Relaxed structures from a DFT study of these cases:
- an O vacancy with added N near the interface of amorphous Al2O3 on amorphous InGaZnO4
- an O vacancy near the interface of amorphous Al2O3 on amorphous InGaZnO4

They can include metastable forms and reference structures, such as a clean host or a free molecule. Learned potentials proposed many of the starting structures, and made any amorphous part.

A periodic cell (Al52Ga20In20NO157Zn20, net moment 1 μB), relaxed in HSE06:
270
Lattice="11 0 0 0 11 0 0 0 25.6374" pbc="T T T"
O 7.581 9.481 0.247
O 0.256 9.914 0.237
Ga 8.284 3.755 0.284
In 2.587 3.962 0.492
Zn 6.843 0.233 0.596
O 5.693 7.199 0.617
Zn 3.595 0.538 0.68
O 8.984 5.335 1.021
Ga 5.686 5.319 1.07
In 10.958 6.134 1.129
In 3.582 7.54 1.072
O 1.39 7.709 1.105
In 9.408 9.088 1.095
O 5.87 3.245 1.169
O 3.834 5.416 1.298
O 3.063 2.223 1.615
O 9.047 2.691 1.596
Zn 10.959 2.88 1.617
O 3.342 9.772 1.559
O 0.393 0.957 1.72
Zn 1.472 9.647 1.815
O 5.606 0.337 2.133
O 0.893 4.465 2.186
Ga 5.807 2.092 2.546
O 9.69 7.508 2.522
O 8.854 10.493 2.635
O 6.395 5.604 2.854
Zn 8.443 5.777 2.864
Ga 10.423 0.302 3.12
O 4.369 7.749 3.086
Ga 2.888 2.012 3.411
In 4.382 9.928 3.398
Zn 8.818 2.832 3.511
O 0.458 9.714 3.498
O 1.139 6.713 3.703
O 7.136 1.948 3.82
O 4.629 2.679 3.872
Ga 10.804 7.95 3.94
Zn 5.02 4.703 3.986
Ga 1.357 4.857 3.957
O 2.965 0.332 4.094
O 9.219 4.558 4.216
Zn 2.954 7.126 4.283
In 6.091 7.413 4.289
O 10.081 1.518 4.423
O 1.696 2.981 4.365
O 6.165 9.492 4.353
In 7.628 10.946 4.417
O 3.222 5.179 4.561
Zn 1.685 10.146 4.998
O 7.936 6.998 5.067
O 3.063 8.827 5.167
Ga 5.733 2.378 5.495
O 6.178 4.19 5.519
Zn 0.097 2.768 5.621
O 10.708 8.085 5.734
O 0.799 4.821 5.837
In 8.218 5.064 5.915
O 8.912 10.182 5.867
O 6.702 0.96 6.108
O 5.122 6.83 6.1
In 2.757 3.96 6.294
O 4.132 2.267 6.54
Zn 0.311 6.473 6.666
In 8.755 8.242 6.678
O 0.998 10.676 6.759
In 3.971 8.28 6.956
Zn 2.766 0.862 7.08
O 9.738 2.483 7.141
In 9.948 0.377 7.183
O 1.476 2.482 7.155
O 9.425 6.274 7.342
Zn 5.608 5.355 7.355
O 4.251 10.364 7.36
O 1.839 7.56 7.586
O 7.432 4.45 7.758
O 7.041 8.815 7.831
Ga 0.929 9.156 7.831
In 6.411 10.837 7.808
O 3.941 4.463 7.945
O 10.202 8.935 8.449
In 8.029 2.581 8.501
Ga 4.346 2.699 8.497
O 8.374 0.391 8.592
O 6.023 1.918 8.662
In 0.233 3.044 8.747
Zn 8.525 5.582 8.959
O 3.287 1.156 9.075
O 4.226 8.297 9.072
Ga 3.881 10.191 9.236
O 10.891 1.007 9.321
O 5.898 6.071 9.269
O 1.983 9.704 9.333
O 9.457 3.902 9.581
Zn 2.242 7.55 9.573
In 6.303 8.116 9.639
O 5.626 10.432 9.948
Zn 1.603 0.495 10.012
O 1.597 3.887 10.03
Ga 9.979 7.99 10.062
O 8.309 7.118 10.187
O 4.462 3.411 10.346
Ga 4.666 5.271 10.349
O 0.439 6.942 10.389
In 9.343 0.312 10.576
Zn 5.981 1.438 10.581
O 7.91 1.876 10.691
O 3.167 6.38 10.771
Ga 2.823 2.997 11.174
O 9.737 9.388 11.293
O 2.134 1.372 11.614
In 9.069 3.281 11.599
In 1.18 5.335 11.59
O 3.403 9.32 11.847
O 5.378 5.903 12.011
Zn 7.431 6.44 11.957
Ga 4.206 7.494 11.977
O 5.918 8.416 11.973
O 5.173 1.243 12.287
O 10.902 3.578 12.295
Zn 5.051 10.323 12.27
O 2.786 4.215 12.523
O 8.055 4.749 12.502
N 10.11 0.949 12.604
Ga 0.972 1.214 13.017
Ga 9.799 8.888 13.085
O 8.278 7.786 13.242
Ga 2.308 9.095 13.339
Zn 4.301 4.887 13.443
O 0.55 8.259 13.41
O 3.257 7.328 13.519
O 0.513 5.589 13.586
Ga 5.908 2.052 13.719
O 7.755 2.242 13.786
Ga 6.67 8.463 13.81
O 1.566 10.729 13.916
O 5.835 3.858 14.043
Al 0.047 3.967 14.089
Al 7.71 4.095 14.106
O 6.24 10.211 14.063
O 0.966 2.463 14.318
O 9.508 9.954 14.546
Al 0.627 6.947 14.618
In 9.27 1.095 14.746
O 9.413 3.826 14.852
O 7.443 5.587 15.096
O 3.099 9.206 15.125
O 5.732 7.611 15.243
Al 3.621 7.49 15.339
O 5.312 1.461 15.403
O 4.114 5.693 15.367
O 10.184 7.237 15.573
O 1.948 6.744 15.715
Al 1.945 10.421 15.673
Al 6.171 10.937 15.674
O 3.061 3.393 15.83
Al 5.807 5.702 15.861
O 0.663 4.258 16.018
Al 9.83 8.982 16.003
Al 1.388 2.508 16.071
Al 2.438 5.036 16.09
Al 8.633 6.501 16.073
O 7.82 0.324 16.202
O 2.226 0.992 16.317
O 10.502 1.881 16.436
Al 4.585 2.771 16.431
O 8.193 8.266 16.361
O 0.446 9.664 16.381
Al 9.791 3.569 16.666
O 5.728 4.115 16.81
O 5.521 9.751 16.796
Al 6.518 8.231 16.943
O 8.062 2.82 17.241
O 8.929 5.153 17.21
O 3.934 7.655 17.293
O 6.651 6.408 17.384
Al 7.276 4.336 17.634
O 2.709 10.156 17.69
Al 7.893 1.157 17.763
Al 4.172 9.304 17.84
O 4.271 1.941 17.938
O 2.489 5.212 17.856
O 1.517 2.59 18.049
Al 2.614 1.055 18.148
Al 0.961 9.584 18.098
Al 2.715 6.872 18.344
O 10.312 3.521 18.491
O 6.476 0.546 18.632
O 1.36 7.944 18.561
O 10.196 9.105 18.608
O 9.317 0.825 18.747
Al 10.878 1.8 18.651
Al 1.139 4.306 18.663
O 6.735 8.511 18.717
O 0.862 0.22 18.83
O 0.111 5.752 18.912
Al 9.448 5.059 19.219
Al 7.2 6.799 19.158
O 7.464 4.754 19.339
O 8.937 6.843 19.332
Al 10.687 7.447 19.293
Al 5.105 1.518 19.468
O 4.538 9.351 19.622
Al 9.475 10.323 19.665
Al 6.368 9.982 19.788
O 3.319 0.885 19.884
O 3.457 6.742 19.944
O 1.879 4.247 20.35
O 0.449 1.934 20.445
O 5.979 2.816 20.436
O 5.945 6.401 20.352
O 7.982 10.188 20.498
Al 0.966 0.215 20.723
Al 4.84 7.774 20.74
Al 6.146 4.635 20.789
O 2.039 9.759 20.837
O 5.559 0.367 20.867
O 9.766 4.715 20.946
Al 3.73 10.464 20.933
O 0.096 7.484 21.016
Al 2.945 5.486 21.061
O 10.425 10.412 21.097
O 6.191 8.802 21.445
Al 1.301 3.006 21.485
O 4.37 4.583 21.628
Al 6.594 1.682 21.8
Al 0.051 5.788 21.817
Al 1.649 8.183 21.777
O 3.606 8.268 21.996
Al 7.588 9.629 22.123
O 8.259 2.355 22.232
O 1.822 6.294 22.15
O 7.184 4.871 22.296
Al 8.863 4.207 22.389
O 1.003 0.486 22.532
O 2.691 2.467 22.509
O 0.443 3.993 22.634
O 3.848 10.936 22.729
Al 4.14 3.385 22.91
Al 10.6 10.259 22.877
O 6.986 0.119 22.98
O 9.05 9.086 22.98
O 5.612 2.432 23.099
O 9.782 5.952 23.089
Al 2.469 0.861 23.314
O 0.756 8.873 23.274
O 5.033 6.472 23.562
Al 4.145 7.933 23.625
Al 6.575 5.78 23.7
Al 5.34 10.844 23.681
Al 8.697 1.731 23.85
Al 9.281 7.477 23.762
O 9.987 0.537 24.169
O 9.308 3.546 24.18
O 7.58 7.182 24.182
O 5.372 9.149 24.231
Al 0.095 3.924 24.324
O 4.066 3.508 24.673
O 2.829 8.059 24.752
O 2.151 0.532 24.971
Al 5.716 2.674 24.996
Al 1.039 8.405 25.009
O 5.173 0.845 25.135
O 7.491 1.965 25.149
O 6.682 4.625 25.081
O 1.007 5.119 25.214
O 10.261 7.679 25.228
Al 6.564 8.239 25.186
O 0.556 2.562 25.328
Al 0.443 0.741 25.497

A periodic cell (Al52Ga20In20NO157Zn20, charge -1), relaxed in HSE06:
270
Lattice="11 0 0 0 11 0 0 0 25.6374" pbc="T T T"
O 7.572 9.463 0.241
O 0.259 9.89 0.204
Ga 8.284 3.733 0.258
In 2.582 3.953 0.472
Zn 6.827 0.219 0.564
O 5.707 7.18 0.631
Zn 3.594 0.534 0.675
O 8.976 5.316 1.01
Ga 5.683 5.299 1.071
In 10.95 6.113 1.115
In 3.587 7.528 1.058
O 1.387 7.685 1.089
In 9.404 9.068 1.086
O 5.848 3.229 1.158
O 3.829 5.406 1.279
O 3.35 9.751 1.542
O 3.053 2.221 1.607
O 9.041 2.68 1.581
Zn 10.959 2.861 1.588
O 0.382 0.936 1.684
Zn 1.477 9.632 1.782
O 5.593 0.334 2.103
O 0.882 4.452 2.182
Ga 5.827 2.079 2.542
O 9.699 7.485 2.521
O 8.873 10.457 2.646
O 6.404 5.58 2.861
Zn 8.45 5.746 2.858
Ga 10.44 0.285 3.103
O 4.387 7.732 3.078
Ga 2.911 2.013 3.406
In 4.403 9.912 3.38
Zn 8.829 2.823 3.5
O 0.485 9.702 3.482
O 1.167 6.707 3.701
O 7.156 1.921 3.812
O 4.654 2.669 3.873
Ga 10.825 7.939 3.927
Zn 5.055 4.684 4.022
Ga 1.37 4.847 3.95
O 2.983 0.323 4.062
O 9.218 4.546 4.223
Zn 2.98 7.121 4.291
In 6.114 7.398 4.288
O 6.2 9.473 4.315
O 10.1 1.517 4.388
O 1.713 2.974 4.36
In 7.664 10.928 4.442
O 3.245 5.171 4.553
Zn 1.712 10.144 4.986
O 7.947 6.984 5.103
O 3.108 8.835 5.155
Ga 5.752 2.353 5.511
Zn 0.108 2.72 5.624
O 6.214 4.162 5.553
O 10.727 8.081 5.72
O 0.819 4.818 5.83
In 8.255 5.051 5.948
O 8.934 10.185 5.916
O 6.69 0.909 6.095
O 5.15 6.827 6.11
In 2.773 3.956 6.284
O 4.14 2.258 6.532
Zn 0.359 6.481 6.657
In 8.78 8.234 6.698
O 1.031 10.679 6.747
In 4.03 8.311 6.951
Zn 2.779 0.862 7.093
O 1.492 2.472 7.136
O 9.746 2.451 7.164
In 9.961 0.335 7.294
Zn 5.646 5.363 7.397
O 9.487 6.274 7.358
O 4.28 10.393 7.367
O 1.897 7.583 7.561
O 7.495 4.473 7.811
Ga 0.974 9.163 7.817
O 3.96 4.464 7.924
O 7.069 8.82 7.872
In 6.456 10.859 7.856
O 10.242 8.965 8.434
Ga 4.376 2.711 8.483
O 6.051 1.938 8.636
In 8.073 2.606 8.605
O 8.385 0.384 8.678
In 0.265 3.007 8.737
Zn 8.656 5.56 9.006
O 3.294 1.194 9.099
O 4.279 8.339 9.07
Ga 3.92 10.239 9.24
O 10.908 0.974 9.334
O 5.916 6.08 9.302
O 2.027 9.735 9.316
Zn 2.342 7.64 9.558
O 9.57 3.888 9.651
In 6.347 8.111 9.684
O 1.621 3.822 10.044
O 5.631 10.499 9.985
Zn 1.614 0.488 10.06
Ga 10.031 8.04 10.071
O 8.386 7.114 10.204
O 4.518 3.418 10.339
O 0.544 7.045 10.342
Ga 4.737 5.272 10.428
Zn 6.017 1.532 10.611
In 9.351 0.373 10.699
O 7.91 1.975 10.701
O 3.227 6.427 10.766
Ga 2.885 2.956 11.163
O 9.81 9.396 11.34
In 1.345 5.429 11.459
O 2.115 1.384 11.663
In 9.302 3.225 11.739
O 5.934 8.467 11.947
O 3.4 9.345 11.851
Zn 7.542 6.355 11.979
Ga 4.239 7.538 12.016
O 5.407 5.952 12.063
Zn 5.069 10.373 12.249
O 5.149 1.305 12.3
O 2.846 4.255 12.429
O 10.795 4.51 12.423
O 7.96 4.591 12.44
N 10.056 1.305 12.528
Ga 0.882 1.261 13.034
Ga 9.843 8.823 13.117
O 8.29 7.748 13.227
Ga 2.293 9.108 13.33
Zn 4.259 4.938 13.475
O 3.259 7.374 13.549
O 0.574 8.108 13.456
Ga 5.855 2.107 13.757
Ga 6.696 8.474 13.789
O 1.42 10.712 13.884
O 7.685 2.268 13.956
O 6.258 10.227 14.029
O 5.778 3.909 14.092
Al 0.082 4.146 14.128
Al 7.7 4.103 14.113
O 0.934 2.61 14.275
O 1.244 5.427 14.395
O 9.498 9.904 14.546
In 9.247 1.052 14.659
O 9.448 3.997 14.848
Al 0.752 7.024 14.876
O 7.404 5.603 15.077
O 3.126 9.311 15.074
O 5.702 7.641 15.198
O 5.244 1.458 15.408
O 4.062 5.744 15.352
Al 3.697 7.592 15.367
O 10.18 7.219 15.636
Al 1.892 10.436 15.636
Al 6.161 10.954 15.645
O 2.972 3.412 15.816
Al 5.762 5.651 15.837
Al 2.346 5.101 15.954
Al 1.298 2.501 16.082
Al 8.601 6.469 16.089
O 2.039 7.042 16.054
Al 9.768 8.981 16.064
O 7.812 0.278 16.189
O 2.169 0.996 16.284
O 10.419 1.848 16.293
O 8.133 8.233 16.341
Al 4.49 2.777 16.424
O 0.43 9.642 16.36
O 0.558 4.173 16.452
Al 9.75 3.528 16.679
O 5.665 4.095 16.813
O 5.514 9.788 16.775
Al 6.435 8.209 16.928
O 8.002 2.791 17.211
O 8.86 5.116 17.226
O 4.077 7.721 17.299
O 6.602 6.386 17.362
Al 7.219 4.298 17.634
Al 7.881 1.129 17.736
O 2.682 10.164 17.681
O 2.514 5.209 17.769
Al 4.182 9.371 17.843
O 4.218 1.922 17.928
Al 2.571 1.037 18.145
O 1.446 2.491 18.099
Al 0.937 9.567 18.078
Al 2.687 6.904 18.151
Al 1.073 4.309 18.412
O 10.195 3.438 18.542
O 10.131 9.071 18.521
O 6.457 0.542 18.63
O 1.335 7.952 18.584
O 9.296 0.795 18.742
O 6.701 8.501 18.703
Al 10.847 1.787 18.786
O 0.045 5.729 18.819
O 0.807 0.162 18.876
Al 7.161 6.784 19.13
Al 9.406 5.023 19.196
Al 10.654 7.41 19.247
O 7.405 4.732 19.335
O 8.893 6.819 19.322
Al 5.077 1.51 19.451
O 4.524 9.38 19.617
Al 9.465 10.281 19.639
O 3.432 6.763 19.823
Al 6.356 9.975 19.779
O 3.293 0.872 19.883
O 1.824 4.238 20.227
O 5.918 6.398 20.344
O 5.94 2.809 20.422
O 0.414 1.873 20.528
O 7.973 10.163 20.485
Al 4.794 7.764 20.674
Al 0.95 0.155 20.753
Al 6.105 4.631 20.765
O 2.045 9.727 20.849
O 5.544 0.369 20.864
O 9.733 4.705 20.931
Al 2.905 5.477 20.9
Al 3.721 10.463 20.928
O 0.053 7.457 20.976
O 10.408 10.342 21.088
Al 1.31 3.039 21.414
O 6.157 8.799 21.428
O 4.318 4.584 21.568
Al 1.633 8.132 21.729
Al 6.561 1.681 21.78
Al 0.031 5.765 21.775
O 3.595 8.204 21.973
O 1.81 6.262 22.055
Al 7.564 9.608 22.106
O 8.231 2.338 22.209
O 7.154 4.855 22.28
Al 8.831 4.187 22.363
O 2.668 2.446 22.47
O 0.991 0.388 22.566
O 0.454 3.994 22.598
O 3.836 10.915 22.723
Al 4.106 3.396 22.871
Al 10.577 10.197 22.872
O 6.973 0.104 22.974
O 9.019 9.058 22.978
O 5.589 2.447 23.077
O 9.782 5.928 23.08
Al 2.455 0.85 23.3
O 0.719 8.787 23.252
O 5.015 6.426 23.606
Al 4.136 7.892 23.599
Al 6.565 5.753 23.694
Al 5.328 10.811 23.666
Al 8.674 1.701 23.821
Al 9.275 7.449 23.75
O 9.297 3.524 24.148
O 9.959 0.506 24.155
O 7.573 7.152 24.176
O 5.364 9.116 24.218
Al 0.086 3.914 24.282
O 4.04 3.497 24.645
O 2.825 8.038 24.736
O 2.155 0.54 24.967
Al 5.697 2.668 24.969
Al 1.033 8.368 24.988
O 5.163 0.832 25.108
O 7.478 1.952 25.13
O 6.678 4.597 25.073
O 0.994 5.099 25.197
O 10.241 7.655 25.23
Al 6.559 8.213 25.177
O 0.532 2.548 25.294
Al 0.432 0.724 25.462

A periodic cell (Al52Ga20In20NO157Zn20, charge -1), relaxed in HSE06:
270
Lattice="11 0 0 0 11 0 0 0 25.6374" pbc="T T T"
O 7.587 9.465 0.239
O 0.261 9.902 0.242
Ga 8.289 3.743 0.278
In 2.592 3.944 0.492
Zn 6.841 0.216 0.569
O 5.708 7.19 0.629
Zn 3.599 0.518 0.67
O 8.992 5.321 1.024
Ga 5.696 5.308 1.071
In 10.965 6.117 1.119
In 3.589 7.523 1.067
O 1.392 7.692 1.097
In 9.412 9.064 1.093
O 5.879 3.226 1.168
O 3.842 5.402 1.288
O 3.354 9.746 1.549
O 3.071 2.201 1.608
O 9.049 2.678 1.592
Zn 10.962 2.864 1.615
O 0.401 0.944 1.716
Zn 1.485 9.623 1.814
O 5.609 0.315 2.11
O 0.906 4.447 2.183
Ga 5.831 2.063 2.541
O 9.713 7.482 2.523
O 8.883 10.457 2.642
O 6.411 5.577 2.857
Zn 8.461 5.748 2.875
Ga 10.451 0.271 3.122
O 4.389 7.722 3.083
Ga 2.911 1.979 3.406
In 4.408 9.897 3.387
Zn 8.832 2.8 3.513
O 0.489 9.686 3.507
O 1.178 6.69 3.698
O 7.157 1.9 3.817
O 4.652 2.641 3.871
Ga 10.833 7.917 3.94
Zn 5.055 4.663 4.004
Ga 1.386 4.832 3.955
O 2.98 0.293 4.075
O 9.236 4.525 4.219
Zn 2.99 7.096 4.3
In 6.115 7.382 4.298
O 6.199 9.458 4.327
O 10.102 1.491 4.416
O 1.718 2.951 4.354
In 7.668 10.904 4.434
O 3.252 5.144 4.559
Zn 1.722 10.103 5.016
O 7.96 6.96 5.08
O 3.113 8.799 5.178
Ga 5.76 2.326 5.5
O 6.215 4.136 5.523
Zn 0.123 2.732 5.62
O 10.735 8.031 5.731
O 0.832 4.79 5.835
In 8.253 5.028 5.934
O 8.959 10.143 5.877
O 6.713 0.894 6.105
O 5.147 6.791 6.106
In 2.785 3.907 6.288
O 4.159 2.211 6.536
Zn 0.349 6.437 6.688
In 8.805 8.201 6.705
O 1.038 10.62 6.779
In 4.01 8.247 6.979
Zn 2.804 0.807 7.114
O 1.504 2.43 7.145
O 9.766 2.452 7.133
In 9.993 0.342 7.199
Zn 5.641 5.319 7.376
O 9.463 6.222 7.36
O 4.287 10.32 7.403
O 1.885 7.535 7.591
O 7.466 4.414 7.772
In 6.451 10.787 7.831
O 3.973 4.414 7.925
O 7.09 8.76 7.85
Ga 0.959 9.118 7.883
In 8.069 2.545 8.523
Ga 4.384 2.661 8.495
O 10.231 8.873 8.476
O 8.409 0.362 8.585
O 6.061 1.883 8.661
In 0.261 3.007 8.744
Zn 8.567 5.529 8.997
O 3.334 1.121 9.091
O 4.29 8.249 9.092
O 10.931 0.959 9.293
O 5.93 6.019 9.282
Ga 3.936 10.132 9.299
O 2.027 9.668 9.369
O 9.489 3.84 9.6
Zn 2.3 7.505 9.578
In 6.386 8.047 9.673
Zn 1.641 0.473 10.016
O 1.644 3.872 9.982
O 5.705 10.384 9.953
Ga 10.003 7.939 10.136
O 4.511 3.375 10.345
O 0.49 6.903 10.344
O 8.347 7.032 10.258
Ga 4.721 5.233 10.396
In 9.384 0.259 10.581
Zn 6.021 1.425 10.584
O 7.953 1.819 10.704
O 3.223 6.361 10.787
Ga 2.854 2.994 11.142
O 9.697 9.32 11.309
O 2.155 1.385 11.6
In 9.109 3.201 11.65
In 1.207 5.324 11.557
O 3.561 9.33 11.793
Ga 4.297 7.464 11.985
O 6.075 8.335 11.998
O 5.388 5.852 12.058
Zn 7.471 6.377 12.105
Zn 5.282 10.221 12.231
O 5.244 1.131 12.279
O 10.929 3.657 12.268
O 2.799 4.199 12.496
O 7.933 4.585 12.484
N 10.218 0.67 12.605
Ga 0.965 1.304 12.984
Ga 10.431 9.774 13.021
O 0.731 8.443 13.328
Ga 2.506 9.192 13.328
Zn 4.302 4.818 13.473
O 0.567 5.681 13.535
O 3.359 7.415 13.528
Ga 5.909 1.921 13.742
O 8.122 7.259 13.762
O 7.769 2.163 13.852
O 1.625 10.796 13.9
O 5.758 3.7 14.023
Ga 6.725 8.361 13.958
Al 7.614 4 14.125
Al 0.047 4.068 14.064
O 6.29 10.12 14.123
O 0.928 2.529 14.294
Al 0.672 7.09 14.505
O 9.466 9.918 14.583
In 9.289 1.042 14.775
O 9.391 3.985 14.781
O 3.164 9.274 15.149
O 7.248 5.343 15.271
O 4.042 5.677 15.342
O 5.281 1.392 15.435
Al 3.631 7.521 15.353
O 5.655 7.574 15.357
O 10.242 7.265 15.48
Al 8.613 6.515 15.571
O 1.939 6.812 15.664
Al 1.948 10.443 15.67
Al 6.185 10.894 15.722
O 3.015 3.406 15.833
O 0.637 4.311 15.975
Al 5.662 5.715 15.999
Al 9.81 8.922 15.991
Al 1.344 2.548 16.05
Al 2.383 5.077 16.055
O 7.815 0.335 16.244
O 2.154 1.019 16.32
O 8.164 8.194 16.315
O 0.442 9.662 16.349
O 10.46 1.963 16.395
Al 4.545 2.763 16.423
Al 9.757 3.688 16.61
O 5.615 4.109 16.9
O 5.537 9.726 16.852
Al 6.533 8.189 16.993
O 8.933 5.291 17.106
O 8.037 2.912 17.168
O 3.866 7.67 17.304
Al 7.278 4.482 17.504
O 6.498 6.398 17.496
Al 7.87 1.259 17.746
O 2.686 10.186 17.689
O 2.431 5.25 17.826
Al 4.141 9.312 17.83
O 4.218 1.921 17.93
O 1.477 2.625 18.042
Al 2.568 1.079 18.141
Al 0.925 9.612 18.07
Al 2.658 6.896 18.348
O 10.287 3.586 18.449
O 6.468 0.607 18.628
Al 10.847 1.86 18.638
O 1.321 7.987 18.577
O 10.155 9.146 18.584
O 9.289 0.902 18.743
Al 1.11 4.34 18.659
O 0.824 0.248 18.81
O 6.768 8.526 18.752
O 0.109 5.791 18.963
Al 9.421 5.103 19.183
Al 7.196 6.796 19.177
O 7.473 4.78 19.288
Al 10.648 7.49 19.302
O 8.925 6.875 19.393
Al 5.083 1.548 19.451
O 4.528 9.369 19.612
Al 9.455 10.383 19.639
Al 6.362 10.014 19.765
O 3.264 0.916 19.899
O 3.446 6.753 19.929
O 1.885 4.249 20.335
O 0.427 1.959 20.433
O 5.97 2.832 20.433
O 5.945 6.413 20.388
O 7.968 10.248 20.493
Al 0.965 0.238 20.698
Al 4.835 7.791 20.726
O 5.528 0.389 20.85
Al 6.161 4.643 20.758
O 2.035 9.772 20.838
O 9.755 4.715 20.921
Al 3.72 10.493 20.915
Al 2.942 5.494 21.047
O 0.074 7.527 21.027
O 10.418 10.436 21.073
O 6.177 8.831 21.444
Al 1.3 3.015 21.471
O 4.364 4.596 21.628
Al 6.586 1.691 21.786
Al 0.029 5.805 21.772
Al 1.643 8.193 21.765
O 3.599 8.248 21.995
O 1.799 6.297 22.122
Al 7.586 9.644 22.102
O 8.258 2.352 22.223
O 7.187 4.862 22.285
Al 8.871 4.205 22.369
O 0.996 0.503 22.514
O 2.686 2.477 22.51
O 0.425 3.986 22.62
O 3.84 10.934 22.721
Al 4.14 3.394 22.904
Al 10.6 10.267 22.851
O 6.975 0.124 22.968
O 9.046 9.092 22.961
O 5.612 2.439 23.093
O 9.777 5.954 23.068
Al 2.462 0.865 23.302
O 0.759 8.89 23.272
O 5.037 6.465 23.595
Al 4.143 7.923 23.62
Al 6.581 5.768 23.69
Al 9.281 7.48 23.739
Al 5.334 10.832 23.665
Al 8.699 1.729 23.838
O 9.987 0.53 24.161
O 9.309 3.541 24.177
O 7.584 7.174 24.172
O 5.367 9.142 24.233
Al 0.099 3.911 24.311
O 4.068 3.501 24.672
O 2.827 8.047 24.748
O 2.151 0.521 24.96
Al 5.717 2.665 24.988
Al 1.038 8.402 25
O 5.171 0.836 25.12
O 7.494 1.954 25.14
O 6.689 4.616 25.08
O 1.012 5.102 25.207
O 10.261 7.671 25.212
Al 6.563 8.224 25.177
O 0.555 2.55 25.323
Al 0.444 0.728 25.492
